Relaxed structures: R-3m KSmS2(10-14) on Fd-3m Si(110)

4 cells of KSmS2(10-14) on 7 of Si(110), with [12-3-1] along [1-11]; the film is strained by +4.9% and −2.8% in the plane and −0.1% along its normal. The learned potential PET-MAD placed the film on the substrate, for up to three pairs of terminations. DFT then relaxed up to 6 Å on each side of the interface, with the rest of the substrate held and the rest of the film rigid, and the same atoms of each slab alone.

The interface (14 H, 28 K, 56 S, 168 Si and 28 Sm atoms), relaxed in r2SCAN+rVV10:
294
Lattice="-7.6806 5.431 0 -11.5209 -10.862 0 0 0 56" pbc="T T F"
H -11.513 -8.639 6.541
H -17.27 -6.281 6.541
H -13.43 -6.282 6.541
H -9.589 -6.282 6.541
H -15.353 -3.208 6.541
H -11.513 -3.208 6.541
H -7.673 -3.208 6.541
H -3.832 -3.208 6.541
H -13.43 -0.85 6.541
H -9.589 -0.851 6.541
H -5.749 -0.85 6.541
H -1.909 -0.85 6.541
H -7.673 2.223 6.541
H -3.832 2.223 6.541
Si -11.513 -9.507 7.757
Si -17.274 -5.411 7.756
Si -13.434 -5.411 7.756
Si -9.593 -5.411 7.756
Si -5.753 -5.411 7.756
Si -15.353 -4.076 7.757
Si -11.513 -4.076 7.757
Si -7.672 -4.076 7.757
Si -9.593 0.02 7.756
Si -5.753 0.02 7.756
Si -1.913 0.02 7.756
Si -11.513 1.355 7.757
Si -7.672 1.355 7.757
Si -3.832 1.355 7.757
Si -15.355 -8.139 9.657
Si -11.515 -8.139 9.657
Si -17.275 -6.785 9.655
Si -13.434 -6.785 9.655
Si -9.594 -6.785 9.655
Si -15.355 -2.708 9.657
Si -11.515 -2.708 9.657
Si -7.675 -2.708 9.657
Si -3.834 -2.708 9.657
Si -13.434 -1.354 9.655
Si -9.594 -1.354 9.655
Si -5.754 -1.354 9.655
Si -1.913 -1.354 9.655
Si -7.675 2.723 9.657
Si -11.517 -9.503 11.569
Si -17.279 -5.427 11.571
Si -13.439 -5.427 11.571
Si -9.598 -5.427 11.571
Si -5.758 -5.427 11.571
Si -15.357 -4.072 11.569
Si -11.517 -4.072 11.569
Si -7.677 -4.072 11.569
Si -9.598 0.004 11.571
Si -5.758 0.004 11.571
Si -1.918 0.004 11.571
Si -11.517 1.359 11.569
Si -7.677 1.359 11.569
Si -3.836 1.359 11.569
Si -11.521 -8.146 13.484
Si -13.441 -6.789 13.484
Si -9.601 -6.789 13.484
Si -15.361 -2.715 13.484
Si -11.521 -2.715 13.484
Si -7.681 -2.716 13.484
Si -3.84 -2.716 13.484
Si -13.441 -1.358 13.484
Si -9.601 -1.358 13.484
Si -5.76 -1.358 13.484
Si -1.92 -1.358 13.484
Si -7.681 2.716 13.484
Si -3.84 2.716 13.484
Si -5.76 4.073 13.484
Si -11.521 -9.504 15.404
Si -17.281 -5.431 15.404
Si -13.441 -5.431 15.404
Si -9.601 -5.431 15.404
Si -5.76 -5.431 15.404
Si -15.361 -4.073 15.404
Si -11.521 -4.073 15.404
Si -7.681 -4.073 15.404
Si -9.601 0 15.404
Si -5.76 0 15.404
Si -1.92 0 15.404
Si -11.521 1.358 15.404
Si -7.681 1.358 15.404
Si -3.84 1.358 15.404
Si -11.521 -8.146 17.324
Si -13.441 -6.789 17.324
Si -9.601 -6.789 17.324
Si -15.361 -2.715 17.324
Si -11.521 -2.715 17.324
Si -7.681 -2.716 17.324
Si -3.84 -2.716 17.324
Si -13.441 -1.358 17.324
Si -9.601 -1.358 17.324
Si -5.76 -1.358 17.324
Si -1.92 -1.358 17.324
Si -7.681 2.716 17.324
Si -3.84 2.716 17.324
Si -5.76 4.073 17.324
Si -11.521 -9.504 19.244
Si -17.281 -5.431 19.244
Si -13.441 -5.431 19.244
Si -9.601 -5.431 19.244
Si -5.76 -5.431 19.244
Si -15.361 -4.073 19.244
Si -11.521 -4.073 19.244
Si -7.681 -4.073 19.244
Si -9.601 0 19.244
Si -5.76 0 19.244
Si -1.92 0 19.244
Si -11.521 1.358 19.244
Si -7.681 1.358 19.244
Si -3.84 1.358 19.244
Si -11.521 -8.146 21.165
Si -13.441 -6.789 21.165
Si -9.601 -6.789 21.165
Si -15.361 -2.715 21.165
Si -11.521 -2.715 21.165
Si -7.681 -2.716 21.165
Si -3.84 -2.716 21.165
Si -13.441 -1.358 21.165
Si -9.601 -1.358 21.165
Si -5.76 -1.358 21.165
Si -1.92 -1.358 21.165
Si -7.681 2.716 21.165
Si -3.84 2.716 21.165
Si -5.76 4.073 21.165
Si -11.521 -9.504 23.085
Si -17.281 -5.431 23.085
Si -13.441 -5.431 23.085
Si -9.601 -5.431 23.085
Si -5.76 -5.431 23.085
Si -15.361 -4.073 23.085
Si -11.521 -4.073 23.085
Si -7.681 -4.073 23.085
Si -9.601 0 23.085
Si -5.76 0 23.085
Si -1.92 0 23.085
Si -11.521 1.358 23.085
Si -7.681 1.358 23.085
Si -3.84 1.358 23.085
Si -15.376 -8.112 24.981
Si -11.518 -8.121 25
Si -13.448 -6.776 25.005
Si -9.587 -6.793 25.007
Si -15.352 -2.735 25.021
Si -11.508 -2.737 25.012
Si -7.699 -2.7 24.977
Si -3.831 -2.713 25.019
Si -13.422 -1.388 25.005
Si -5.768 -1.36 25.005
Si -1.909 -1.373 24.968
Si -7.688 2.693 25.033
Si -5.783 4.073 24.989
Si -9.611 -1.336 25.076
Si -1.926 0.07 26.786
Si -11.519 -9.491 26.909
Si -17.308 -5.415 26.875
Si -9.617 -5.418 26.917
Si -5.768 -5.346 26.883
Si -11.566 -4.114 26.91
Si -7.697 -4.069 26.858
Si -5.789 -0.013 26.922
Si -3.868 1.311 26.859
Si -13.48 -5.48 26.957
Si -15.391 -4.081 26.951
Si -11.475 1.333 26.983
Si -7.696 1.349 26.995
Si -9.56 -0.049 27.118
Si -3.819 -2.204 28.336
Si -13.397 -1.709 28.308
Si -15.257 -7.821 28.365
Si -9.615 -6.811 28.808
Si -17.224 -6.701 28.806
Si -7.485 -2.928 28.843
Si -1.88 -1.074 28.787
Si -7.729 2.904 28.755
Si -11.519 -8.221 28.88
Si -15.341 -2.808 28.932
Si -11.49 -2.833 28.856
Si -9.455 -1.673 28.91
Si -5.826 -1.23 28.933
Si -13.356 -6.675 29.003
S -10.036 -5.72 30.736
K -11.769 0.567 30.693
S -11.269 -9.397 30.814
S -8.262 2.318 30.886
S -9.37 -1.33 31.163
K -12.795 -3.865 31.499
Sm -6.872 -0.021 31.548
Sm -8.843 -8.125 31.647
Sm -7.954 -4.025 31.602
Sm -6.189 4.161 31.647
K -3.054 -0.788 31.695
K -13.608 -7.663 31.888
S -14.304 -0.98 31.924
S -4.791 1.788 31.917
S -15.471 -5.196 32.033
S -5.659 -2.5 32.014
S -9.141 -8.032 34.449
S -8.221 -3.977 34.428
K -10.232 -1.647 34.443
S -7.201 0.074 34.369
S -6.356 4.158 34.484
K -9.303 2.311 34.585
K -12.118 -9.799 34.717
K -11.108 -5.72 34.696
Sm -15.486 -5.051 34.725
Sm -5.848 -2.36 34.705
Sm -14.424 -0.967 34.674
Sm -4.906 1.736 34.696
S -13.113 -3.431 34.825
S -3.48 -0.665 34.843
S -14.075 -7.473 34.885
S -12.135 0.67 34.877
S -15.357 -5.016 37.509
S -5.756 -2.3 37.509
S -14.397 -0.943 37.509
S -4.796 1.773 37.509
K -9.709 -8.155 37.661
Sm -14.027 -7.477 37.66
K -8.749 -4.082 37.661
Sm -13.066 -3.404 37.66
Sm -3.466 -0.688 37.66
K -7.789 -0.009 37.661
Sm -12.106 0.67 37.66
K -6.829 4.065 37.661
S -12.695 -9.933 37.814
S -11.735 -5.859 37.814
S -10.775 -1.786 37.814
S -9.815 2.287 37.814
S -13.903 -7.356 40.49
S -12.944 -3.283 40.49
S -3.343 -0.567 40.49
S -11.983 0.79 40.49
Sm -12.573 -9.817 40.641
K -7.296 -6.422 40.642
Sm -11.613 -5.744 40.641
K -15.937 -5.064 40.642
K -6.336 -2.349 40.642
Sm -10.653 -1.671 40.641
K -5.376 1.724 40.642
Sm -9.693 2.403 40.641
S -10.282 -8.2 40.795
S -9.322 -4.127 40.795
S -8.362 -0.053 40.795
S -7.402 4.02 40.795
S -12.45 -9.697 43.471
S -11.49 -5.623 43.471
S -10.53 -1.55 43.471
S -9.57 2.523 43.471
Sm -10.16 -8.084 43.622
K -14.483 -7.405 43.623
Sm -9.2 -4.011 43.622
K -13.523 -3.332 43.623
K -3.923 -0.616 43.623
Sm -8.24 0.062 43.622
K -12.563 0.742 43.623
Sm -7.28 4.136 43.622
S -7.869 -6.467 43.776
S -16.51 -5.109 43.776
S -6.909 -2.394 43.776
S -5.949 1.68 43.776
S -10.132 -8.094 46.371
S -9.172 -4.021 46.371
S -8.212 0.052 46.371
S -7.252 4.126 46.371
Sm -7.858 -6.424 46.539
K -12.117 -5.748 46.549
Sm -16.499 -5.066 46.539
Sm -6.898 -2.351 46.539
K -11.157 -1.674 46.549
K -1.556 1.041 46.549
Sm -5.938 1.723 46.539
K -10.197 2.399 46.549
S -15.136 -7.488 46.614
S -5.536 -4.773 46.614
S -14.176 -3.415 46.614
S -4.575 -0.7 46.614
Sm -14.984 -7.485 49.243
Sm -5.383 -4.77 49.243
Sm -14.024 -3.412 49.243
Sm -4.423 -0.697 49.243
S -7.726 -6.429 49.273
S -16.367 -5.071 49.273
S -6.766 -2.356 49.273
S -5.806 1.718 49.273
K -10.729 -8.121 49.588
S -12.845 -5.806 49.611
K -9.769 -4.048 49.588
S -11.884 -1.732 49.611
K -8.809 0.025 49.588
S -2.284 0.983 49.611
S -10.924 2.341 49.611
K -7.849 4.099 49.588

The strained slab of R-3m KSmS2(10-14) alone (28 K, 56 S and 28 Sm atoms), relaxed in r2SCAN+rVV10:
112
Lattice="-7.6806 5.431 0 -11.5209 -10.862 0 0 0 32" pbc="T T F"
S -11.533 -9.73 6.949
K -13.587 -7.424 6.94
S -10.573 -5.657 6.95
K -12.628 -3.352 6.941
S -9.613 -1.583 6.95
K -3.028 -0.637 6.94
K -11.671 0.72 6.938
S -8.652 2.49 6.949
S -6.95 -6.42 7.244
S -15.591 -5.062 7.245
S -5.99 -2.347 7.245
S -5.03 1.727 7.245
Sm -9.336 -8.069 7.288
Sm -8.376 -3.995 7.288
Sm -7.416 0.078 7.287
Sm -6.456 4.151 7.287
S -9.184 -8.07 9.967
Sm -15.445 -5.067 10.034
S -8.224 -3.997 9.967
Sm -5.844 -2.351 10.034
Sm -14.485 -0.994 10.034
S -7.263 0.077 9.966
Sm -4.884 1.722 10.034
S -6.303 4.15 9.966
K -12.171 -9.832 10.051
K -11.207 -5.756 10.051
K -10.247 -1.682 10.051
K -9.291 2.388 10.05
S -14.101 -7.484 10.191
S -13.141 -3.411 10.191
S -3.541 -0.696 10.191
S -12.181 0.662 10.191
S -6.783 -6.386 12.867
S -15.424 -5.028 12.867
S -5.823 -2.313 12.867
S -4.863 1.76 12.867
K -9.776 -8.168 13.019
Sm -14.094 -7.489 13.019
K -8.816 -4.095 13.019
Sm -13.134 -3.416 13.019
Sm -3.533 -0.701 13.019
K -7.856 -0.021 13.019
Sm -12.173 0.657 13.019
K -6.896 4.052 13.019
S -12.762 -9.945 13.172
S -11.802 -5.872 13.172
S -10.842 -1.799 13.172
S -9.882 2.274 13.172
S -13.971 -7.369 15.848
S -13.011 -3.296 15.848
S -3.41 -0.58 15.848
S -12.05 0.778 15.848
Sm -12.64 -9.83 16
K -7.363 -6.435 16
Sm -11.68 -5.756 16
K -16.004 -5.077 16
K -6.403 -2.362 16
Sm -10.72 -1.683 16
K -5.443 1.712 16
Sm -9.76 2.39 16
S -10.349 -8.213 16.153
S -9.389 -4.139 16.153
S -8.429 -0.066 16.153
S -7.469 4.007 16.153
S -12.518 -9.709 18.829
S -11.557 -5.636 18.829
S -10.597 -1.563 18.829
S -9.637 2.511 18.829
Sm -10.227 -8.097 18.98
K -14.551 -7.417 18.981
Sm -9.267 -4.024 18.98
K -13.591 -3.344 18.981
K -3.99 -0.629 18.981
Sm -8.307 0.05 18.98
K -12.631 0.729 18.981
Sm -7.347 4.123 18.98
S -7.936 -6.48 19.134
S -16.577 -5.122 19.134
S -6.976 -2.406 19.134
S -6.016 1.667 19.134
S -10.199 -8.107 21.73
S -9.239 -4.033 21.73
S -8.279 0.04 21.73
S -7.319 4.113 21.73
Sm -7.926 -6.437 21.897
K -12.184 -5.76 21.908
Sm -16.566 -5.079 21.897
Sm -6.965 -2.363 21.897
K -11.224 -1.687 21.908
K -1.623 1.028 21.908
Sm -6.005 1.71 21.897
K -10.264 2.386 21.908
S -15.203 -7.501 21.973
S -5.603 -4.785 21.973
S -14.243 -3.428 21.973
S -4.643 -0.712 21.973
Sm -15.051 -7.498 24.601
S -7.793 -6.441 24.631
S -16.434 -5.084 24.631
Sm -5.451 -4.783 24.601
Sm -14.091 -3.425 24.601
S -6.833 -2.368 24.631
Sm -4.491 -0.709 24.601
S -5.873 1.705 24.631
K -10.796 -8.134 24.946
K -9.836 -4.061 24.946
K -8.876 0.013 24.946
K -7.916 4.086 24.946
S -12.912 -5.818 24.969
S -3.311 -3.103 24.969
S -11.951 -1.745 24.969
S -2.351 0.971 24.969
